Relaxed structures: Ag2WBr6

Biaxial strain was applied to Ag2WBr6 in the (0001) plane. Positive strain is tensile. Indices refer to the conventional cell of the ordered crystal (R-3). The atoms and the rest of the lattice relaxed, so that the only stress is the imposed one.

Ag2WBr6 (R-3), relaxed in LDA (GPAW):
{"group": "R-3", "cell": {"a": 6.809, "c": 16.79}, "sites": [["Ag", "6c", 0, 0, 0.319], ["Br", "18f", 0.0175, 0.3097, 0.0842], ["W", "3a", 0, 0, 0]]}

Ag2WBr6 (R-3), -0.75% biaxial strain in the (0001) plane, relaxed in r2SCAN+rVV10 (VASP) (doubtful: two programs disagree under rev-vdW-DF2):
{"group": "R-3", "cell": {"a": 6.853, "c": 17.553}, "sites": [["Ag", "6c", 0, 0, 0.295], ["Br", "18f", 0.0153, 0.3875, 0.7493], ["W", "3a", 0, 0, 0]]}

Ag2WBr6 (R-3), -0.75% biaxial strain in the (0001) plane, relaxed in rev-vdW-DF2 (VASP) (doubtful: two programs disagree under rev-vdW-DF2):
{"group": "R-3", "cell": {"a": 6.912, "c": 17.471}, "sites": [["Ag", "6c", 0, 0, 0.3084], ["Br", "18f", 0.021, 0.6384, 0.7501], ["W", "3a", 0, 0, 0]]}

Ag2WBr6 (R-3), +0.75% biaxial strain in the (0001) plane, relaxed in r2SCAN+rVV10 (VASP):
{"group": "R-3", "cell": {"a": 6.957, "c": 17.368}, "sites": [["Ag", "6c", 0, 0, 0.3059], ["Br", "18f", 0.0221, 0.6378, 0.7495], ["W", "3a", 0, 0, 0]]}

Ag2WBr6 (R-3), +0.75% biaxial strain in the (0001) plane, relaxed in rev-vdW-DF2 (VASP):
{"group": "R-3", "cell": {"a": 7.017, "c": 17.255}, "sites": [["Ag", "6c", 0, 0, 0.3144], ["Br", "18f", 0.0214, 0.7145, 0.0834], ["W", "3a", 0, 0, 0]]}

Ag2WBr6 (R-3), +1.5% biaxial strain in the (0001) plane, relaxed in r2SCAN+rVV10 (VASP):
{"group": "R-3", "cell": {"a": 7.009, "c": 17.283}, "sites": [["Ag", "6c", 0, 0, 0.3099], ["Br", "18f", 0.0247, 0.7165, 0.0828], ["W", "3a", 0, 0, 0]]}

Ag2WBr6 (R-3), +1.5% biaxial strain in the (0001) plane, relaxed in rev-vdW-DF2 (VASP):
{"group": "R-3", "cell": {"a": 7.069, "c": 17.156}, "sites": [["Ag", "6c", 0, 0, 0.3182], ["Br", "18f", 0.0178, 0.3042, 0.0833], ["W", "3a", 0, 0, 0]]}

Ag2WBr6 (R-3), +1.5% biaxial strain in the (0001) plane, relaxed in LDA (GPAW):
{"group": "R-3", "cell": {"a": 6.911, "c": 16.585}, "sites": [["Ag", "6c", 0, 0, 0.324], ["Br", "18f", 0.0125, 0.3056, 0.0838], ["W", "3a", 0, 0, 0]]}

Ag2WBr6 (R-3), +1.5% biaxial strain in the (0001) plane, other dimensions held, relaxed in r2SCAN+rVV10 (VASP):
{"group": "R-3", "cell": {"a": 7.009, "c": 17.46}, "sites": [["Ag", "6c", 0, 0, 0.3114], ["Br", "18f", 0.0236, 0.7161, 0.0822], ["W", "3a", 0, 0, 0]]}

Ag2WBr6 (R-3), +1.5% biaxial strain in the (0001) plane, other dimensions held, relaxed in rev-vdW-DF2 (VASP):
{"group": "R-3", "cell": {"a": 7.069, "c": 17.358}, "sites": [["Ag", "6c", 0, 0, 0.319], ["Br", "18f", 0.0169, 0.7133, 0.0826], ["W", "3a", 0, 0, 0]]}
